Relaxed crystal structures

Na3LiGa4Si8O24 (P2), relaxed in HSE06:
{"group": "P2", "cell": {"a": 5.286, "b": 8.7, "c": 9.364, "beta": 103.79}, "sites": [["Na", "1a", 0, 0, 0], ["Na", "1b", 0, 0.905, 0.5], ["Na", "1c", 0.5, 0.4066, 0], ["Li", "1d", 0.5, 0.4564, 0.5], ["Ga", "1a", 0, 0.6057, 0], ["Ga", "1b", 0, 0.3038, 0.5], ["Ga", "1c", 0.5, 0.8, 0], ["Ga", "1d", 0.5, 0.1001, 0.5], ["Si", "2e", 0.1934, 0.2953, 0.2085], ["Si", "2e", 0.2014, 0.6121, 0.7059], ["Si", "2e", 0.3014, 0.7917, 0.2927], ["Si", "2e", 0.308, 0.1119, 0.791], ["O", "2e", 0.0809, 0.6956, 0.3528], ["O", "2e", 0.0883, 0.2109, 0.85], ["O", "2e", 0.1907, 0.4621, 0.1393], ["O", "2e", 0.2072, 0.4451, 0.635], ["O", "2e", 0.2303, 0.1249, 0.6115], ["O", "2e", 0.227, 0.7799, 0.1127], ["O", "2e", 0.2742, 0.6239, 0.8858], ["O", "2e", 0.2738, 0.2866, 0.3884], ["O", "2e", 0.3032, 0.9614, 0.3587], ["O", "2e", 0.3091, 0.9447, 0.8601], ["O", "2e", 0.4107, 0.1961, 0.148], ["O", "2e", 0.4171, 0.7107, 0.645]]}

Na3LiGa4Si8O24 (P2), relaxed in r2SCAN:
{"group": "P2", "cell": {"a": 5.277, "b": 8.672, "c": 9.356, "beta": 104.05}, "sites": [["Na", "1a", 0, 0, 0], ["Na", "1b", 0, 0.9026, 0.5], ["Na", "1c", 0.5, 0.4035, 0], ["Li", "1d", 0.5, 0.4603, 0.5], ["Ga", "1a", 0, 0.6054, 0], ["Ga", "1b", 0, 0.3006, 0.5], ["Ga", "1c", 0.5, 0.7973, 0], ["Ga", "1d", 0.5, 0.1008, 0.5], ["Si", "2e", 0.1939, 0.2942, 0.208], ["Si", "2e", 0.2015, 0.6102, 0.7055], ["Si", "2e", 0.3011, 0.7909, 0.2932], ["Si", "2e", 0.3073, 0.11, 0.7916], ["O", "2e", 0.0828, 0.6927, 0.354], ["O", "2e", 0.0904, 0.2112, 0.8515], ["O", "2e", 0.1937, 0.462, 0.1395], ["O", "2e", 0.2089, 0.4424, 0.6353], ["O", "2e", 0.2287, 0.1229, 0.6116], ["O", "2e", 0.226, 0.7792, 0.1128], ["O", "2e", 0.2753, 0.6218, 0.8859], ["O", "2e", 0.2751, 0.2854, 0.3884], ["O", "2e", 0.301, 0.9615, 0.3586], ["O", "2e", 0.306, 0.9418, 0.8598], ["O", "2e", 0.4087, 0.1929, 0.1467], ["O", "2e", 0.4152, 0.7105, 0.6437]]}

YGa3(BO3)4 (R32), relaxed in HSE06:
{"group": "R32", "cell": {"a": 9.438, "c": 7.459}, "sites": [["Y", "3a", 0, 0, 0], ["Ga", "9d", 0.5508, 0, 0], ["B", "3b", 0, 0, 0.5], ["B", "9e", 0.4468, 0, 0.5], ["O", "9e", 0.5921, 0, 0.5], ["O", "9e", 0.8544, 0, 0.5], ["O", "18f", 0.0268, 0.212, 0.1828]]}
